Relaxed structures from a DFT study of SiF(CH3)3 adsorbed on Mo(110)

They can include metastable forms and reference structures, such as a clean host or a free molecule. Learned potentials proposed many of the starting structures, and made any amorphous part.

A slab (C3FH9Mo64Si), relaxed in rev-vdW-DF2 with the first 32 atoms held:
78
Lattice="10.9074 0 0 -3.6358 10.2836 0 0 0 25" pbc="T T F"
Mo 0 0 6
Mo 2.727 0 6
Mo 5.454 0 6
Mo 8.181 0 6
Mo -0.909 2.571 6
Mo 1.818 2.571 6
Mo 4.545 2.571 6
Mo 7.272 2.571 6
Mo -1.818 5.142 6
Mo 0.909 5.142 6
Mo 3.636 5.142 6
Mo 6.363 5.142 6
Mo -2.727 7.713 6
Mo 0 7.713 6
Mo 2.727 7.713 6
Mo 5.454 7.713 6
Mo 0.909 1.285 8.226
Mo 3.636 1.285 8.226
Mo 6.363 1.285 8.226
Mo 9.089 1.285 8.226
Mo 0 3.856 8.226
Mo 2.727 3.856 8.226
Mo 5.454 3.856 8.226
Mo 8.181 3.856 8.226
Mo -0.909 6.427 8.226
Mo 1.818 6.427 8.226
Mo 4.545 6.427 8.226
Mo 7.272 6.427 8.226
Mo -1.818 8.998 8.226
Mo 0.909 8.998 8.226
Mo 3.636 8.998 8.226
Mo 6.363 8.998 8.226
Mo 2.727 0 10.46
Mo 5.452 0.001 10.463
Mo 8.184 0.002 10.467
Mo 10.903 0.003 10.466
Mo -0.908 2.569 10.468
Mo 1.82 2.57 10.462
Mo 4.545 2.571 10.459
Mo 7.276 2.567 10.465
Mo -1.819 5.144 10.462
Mo 0.906 5.138 10.468
Mo 3.637 5.141 10.463
Mo 6.361 5.142 10.458
Mo -2.728 7.714 10.46
Mo 0 7.714 10.463
Mo 2.728 7.714 10.468
Mo 5.455 7.711 10.463
Mo 0.924 1.285 12.584
Mo 3.635 1.285 12.604
Mo 6.345 1.284 12.583
Mo 0.007 3.865 12.604
Mo 2.736 3.857 12.595
Mo 5.453 3.857 12.604
Mo 8.171 3.875 12.575
Mo -0.912 6.434 12.595
Mo 1.819 6.428 12.604
Mo 4.547 6.423 12.599
Mo 7.271 6.428 12.604
Mo -1.816 8.997 12.602
Mo 0.905 8.998 12.599
Mo 3.63 8.988 12.595
Mo 6.364 8.984 12.59
Mo 9.097 1.278 12.653
H 8.483 1.82 14.784
H 9.94 0.836 15.312
H -0.318 4.266 15.305
C 9.018 1.34 15.648
H 8.332 0.586 16.061
H 0.823 3.12 16.068
H 7.572 4.262 16.117
C -0.061 3.749 16.252
Si 9.385 2.749 16.84
H 0.215 4.532 16.975
C 7.865 3.799 17.075
H 7.013 3.201 17.433
H 8.043 4.609 17.798
F 9.779 2.07 18.259

A slab (C3FH9Mo64Si), relaxed in rev-vdW-DF2 with the first 32 atoms held:
78
Lattice="10.9074 0 0 -3.6358 10.2836 0 0 0 25" pbc="T T F"
Mo 0 0 6
Mo 2.727 0 6
Mo 5.454 0 6
Mo 8.181 0 6
Mo -0.909 2.571 6
Mo 1.818 2.571 6
Mo 4.545 2.571 6
Mo 7.272 2.571 6
Mo -1.818 5.142 6
Mo 0.909 5.142 6
Mo 3.636 5.142 6
Mo 6.363 5.142 6
Mo -2.727 7.713 6
Mo 0 7.713 6
Mo 2.727 7.713 6
Mo 5.454 7.713 6
Mo 0.909 1.285 8.226
Mo 3.636 1.285 8.226
Mo 6.363 1.285 8.226
Mo 9.089 1.285 8.226
Mo 0 3.856 8.226
Mo 2.727 3.856 8.226
Mo 5.454 3.856 8.226
Mo 8.181 3.856 8.226
Mo -0.909 6.427 8.226
Mo 1.818 6.427 8.226
Mo 4.545 6.427 8.226
Mo 7.272 6.427 8.226
Mo -1.818 8.998 8.226
Mo 0.909 8.998 8.226
Mo 3.636 8.998 8.226
Mo 6.363 8.998 8.226
Mo 2.729 0 10.462
Mo 5.454 0.001 10.459
Mo -0.91 2.573 10.462
Mo 1.816 2.568 10.466
Mo 4.546 2.571 10.463
Mo 7.272 2.57 10.46
Mo -1.817 5.143 10.46
Mo 0.908 5.143 10.463
Mo 3.638 5.144 10.465
Mo 6.364 5.14 10.461
Mo -0.002 7.713 10.46
Mo 2.724 7.713 10.461
Mo 5.456 7.716 10.463
Mo 8.172 7.718 10.467
Mo 4.553 10.277 10.467
Mo 7.269 10.281 10.467
Mo 0.92 1.301 12.593
Mo 3.643 1.286 12.601
Mo 6.361 1.288 12.601
Mo 9.091 1.302 12.583
Mo -0.002 3.863 12.601
Mo 2.728 3.858 12.604
Mo 5.456 3.851 12.601
Mo 8.181 3.856 12.602
Mo -0.907 6.426 12.602
Mo 1.812 6.428 12.6
Mo 4.534 6.412 12.591
Mo 7.267 6.415 12.583
Mo -1.804 9.005 12.584
Mo 0.907 8.999 12.601
Mo 3.624 8.99 12.582
Mo 6.364 8.999 12.671
F 6.424 9.118 15.022
H 6.258 6.11 15.734
H 3.686 7.829 15.685
H 3.7 9.488 16.333
H 7.774 6.772 16.395
C 6.681 6.745 16.53
C 4.092 8.47 16.485
Si 5.952 8.455 16.484
H 3.704 8.095 17.445
H 6.468 6.258 17.495
H 9.944 0.347 17.612
H -3.118 9.643 17.648
C 6.694 9.609 17.742
H 6.451 9.283 18.765

A slab (C3FH9Mo64Si), relaxed in rev-vdW-DF2 with the first 32 atoms held:
78
Lattice="10.9074 0 0 -3.6358 10.2836 0 0 0 25" pbc="T T F"
Mo 0 0 6
Mo 2.727 0 6
Mo 5.454 0 6
Mo 8.181 0 6
Mo -0.909 2.571 6
Mo 1.818 2.571 6
Mo 4.545 2.571 6
Mo 7.272 2.571 6
Mo -1.818 5.142 6
Mo 0.909 5.142 6
Mo 3.636 5.142 6
Mo 6.363 5.142 6
Mo -2.727 7.713 6
Mo 0 7.713 6
Mo 2.727 7.713 6
Mo 5.454 7.713 6
Mo 0.909 1.285 8.226
Mo 3.636 1.285 8.226
Mo 6.363 1.285 8.226
Mo 9.089 1.285 8.226
Mo 0 3.856 8.226
Mo 2.727 3.856 8.226
Mo 5.454 3.856 8.226
Mo 8.181 3.856 8.226
Mo -0.909 6.427 8.226
Mo 1.818 6.427 8.226
Mo 4.545 6.427 8.226
Mo 7.272 6.427 8.226
Mo -1.818 8.998 8.226
Mo 0.909 8.998 8.226
Mo 3.636 8.998 8.226
Mo 6.363 8.998 8.226
Mo 2.729 0.003 10.467
Mo 5.446 0.006 10.467
Mo 8.18 -0.001 10.46
Mo 10.905 0 10.462
Mo -0.908 2.571 10.46
Mo 1.826 2.565 10.467
Mo 4.542 2.568 10.463
Mo 7.274 2.57 10.461
Mo -1.817 5.141 10.463
Mo 0.908 5.141 10.46
Mo 3.634 5.144 10.461
Mo 6.361 5.14 10.465
Mo -2.724 7.716 10.466
Mo 0.001 7.711 10.462
Mo 2.727 7.714 10.46
Mo 5.453 7.713 10.463
Mo 0.894 1.279 12.583
Mo 6.374 1.294 12.582
Mo 9.091 1.285 12.601
Mo -0.003 3.858 12.602
Mo 2.731 3.87 12.582
Mo 5.465 3.872 12.59
Mo 8.187 3.856 12.601
Mo -0.908 6.421 12.601
Mo 1.817 6.428 12.601
Mo 4.542 6.433 12.601
Mo 7.27 6.425 12.604
Mo -1.829 8.983 12.593
Mo 0.907 8.982 12.583
Mo 3.638 8.996 12.601
Mo 6.356 8.997 12.601
Mo 3.635 1.284 12.671
F 3.554 1.183 15.022
H 6.389 2.251 15.686
H 3.964 4.173 15.721
H 6.235 0.594 16.321
H 2.403 3.64 16.391
C 5.931 1.639 16.481
Si 4.079 1.812 16.481
C 3.495 3.577 16.521
H 6.351 1.973 17.444
H 3.751 4.048 17.484
H 2.146 0.791 17.647
H -0.098 9.964 17.621
C 3.24 0.732 17.744
H 3.507 1.043 18.766

A slab (C3FH9Mo64Si), relaxed in rev-vdW-DF2 with the first 32 atoms held:
78
Lattice="10.9074 0 0 -3.6358 10.2836 0 0 0 25" pbc="T T F"
Mo 0 0 6
Mo 2.727 0 6
Mo 5.454 0 6
Mo 8.181 0 6
Mo -0.909 2.571 6
Mo 1.818 2.571 6
Mo 4.545 2.571 6
Mo 7.272 2.571 6
Mo -1.818 5.142 6
Mo 0.909 5.142 6
Mo 3.636 5.142 6
Mo 6.363 5.142 6
Mo -2.727 7.713 6
Mo 0 7.713 6
Mo 2.727 7.713 6
Mo 5.454 7.713 6
Mo 0.909 1.285 8.226
Mo 3.636 1.285 8.226
Mo 6.363 1.285 8.226
Mo 9.089 1.285 8.226
Mo 0 3.856 8.226
Mo 2.727 3.856 8.226
Mo 5.454 3.856 8.226
Mo 8.181 3.856 8.226
Mo -0.909 6.427 8.226
Mo 1.818 6.427 8.226
Mo 4.545 6.427 8.226
Mo 7.272 6.427 8.226
Mo -1.818 8.998 8.226
Mo 0.909 8.998 8.226
Mo 3.636 8.998 8.226
Mo 6.363 8.998 8.226
Mo 2.73 0.003 10.465
Mo 5.446 0.006 10.467
Mo 8.179 0 10.46
Mo 10.905 0.001 10.461
Mo -0.909 2.572 10.46
Mo 1.826 2.565 10.467
Mo 4.543 2.567 10.465
Mo 7.274 2.571 10.462
Mo -1.817 5.142 10.463
Mo 0.908 5.142 10.46
Mo 3.635 5.144 10.461
Mo 6.361 5.139 10.465
Mo -2.724 7.715 10.466
Mo 0.001 7.711 10.462
Mo 2.727 7.714 10.46
Mo 5.453 7.713 10.464
Mo 0.898 1.278 12.584
Mo 6.378 1.293 12.583
Mo 9.089 1.287 12.601
Mo -0.004 3.859 12.599
Mo 2.731 3.869 12.583
Mo 5.466 3.87 12.592
Mo 8.187 3.857 12.603
Mo -0.908 6.421 12.603
Mo 1.817 6.427 12.601
Mo 4.542 6.433 12.6
Mo 7.272 6.427 12.604
Mo -1.827 8.983 12.592
Mo 0.907 8.982 12.583
Mo 3.638 8.997 12.602
Mo 6.357 8.999 12.6
Mo 3.632 1.288 12.67
F 3.723 1.226 15.03
H 0.686 1.501 15.649
H 2.457 4.009 15.63
H 4.108 3.967 16.3
H -2.357 10.251 16.337
C 3.082 3.595 16.441
C 1.289 1.061 16.462
Si 3.022 1.736 16.459
H 0.785 1.3 17.413
H 2.699 4 17.391
H 5.145 1.338 17.672
H 0.481 10.167 17.686
C 4.109 0.98 17.768
H 3.751 1.244 18.775

A slab (C3FH9Mo64Si), relaxed in rev-vdW-DF2 with the first 32 atoms held:
78
Lattice="10.9074 0 0 -3.6358 10.2836 0 0 0 25" pbc="T T F"
Mo 0 0 6
Mo 2.727 0 6
Mo 5.454 0 6
Mo 8.181 0 6
Mo -0.909 2.571 6
Mo 1.818 2.571 6
Mo 4.545 2.571 6
Mo 7.272 2.571 6
Mo -1.818 5.142 6
Mo 0.909 5.142 6
Mo 3.636 5.142 6
Mo 6.363 5.142 6
Mo -2.727 7.713 6
Mo 0 7.713 6
Mo 2.727 7.713 6
Mo 5.454 7.713 6
Mo 0.909 1.285 8.226
Mo 3.636 1.285 8.226
Mo 6.363 1.285 8.226
Mo 9.089 1.285 8.226
Mo 0 3.856 8.226
Mo 2.727 3.856 8.226
Mo 5.454 3.856 8.226
Mo 8.181 3.856 8.226
Mo -0.909 6.427 8.226
Mo 1.818 6.427 8.226
Mo 4.545 6.427 8.226
Mo 7.272 6.427 8.226
Mo -1.818 8.998 8.226
Mo 0.909 8.998 8.226
Mo 3.636 8.998 8.226
Mo 6.363 8.998 8.226
Mo 0 -0.001 10.459
Mo 2.725 0.001 10.462
Mo 5.456 0.003 10.466
Mo 8.172 0.006 10.468
Mo -0.906 2.571 10.461
Mo 1.819 2.571 10.46
Mo 4.553 2.564 10.465
Mo 7.269 2.568 10.465
Mo 0.909 5.141 10.463
Mo 3.635 5.142 10.459
Mo 6.361 5.144 10.461
Mo 9.087 5.139 10.466
Mo -2.728 7.713 10.463
Mo 0.002 7.715 10.466
Mo 2.727 7.711 10.463
Mo 5.453 7.714 10.46
Mo 0.909 1.286 12.603
Mo 3.624 1.278 12.582
Mo 9.104 1.29 12.578
Mo 0.007 3.856 12.6
Mo 2.724 3.858 12.6
Mo 5.457 3.869 12.579
Mo 8.19 3.87 12.594
Mo -0.91 6.426 12.604
Mo 1.819 6.421 12.601
Mo 4.543 6.428 12.601
Mo 7.268 6.433 12.601
Mo -1.825 8.998 12.601
Mo 0.899 8.984 12.595
Mo 3.634 8.983 12.583
Mo 6.365 8.996 12.603
Mo 6.361 1.291 12.673
F 6.38 1.212 15.032
H 8.124 3.761 15.655
H 5.075 3.97 15.688
H 8.952 2.291 16.225
H 4.074 2.666 16.369
C 8.114 2.974 16.428
Si 6.486 2.074 16.461
C 5.019 3.217 16.493
H 8.299 3.462 17.399
H 4.977 3.758 17.452
H 7.25 0.044 17.659
H 5.474 0.18 17.698
C 6.413 0.75 17.768
H 6.469 1.19 18.775
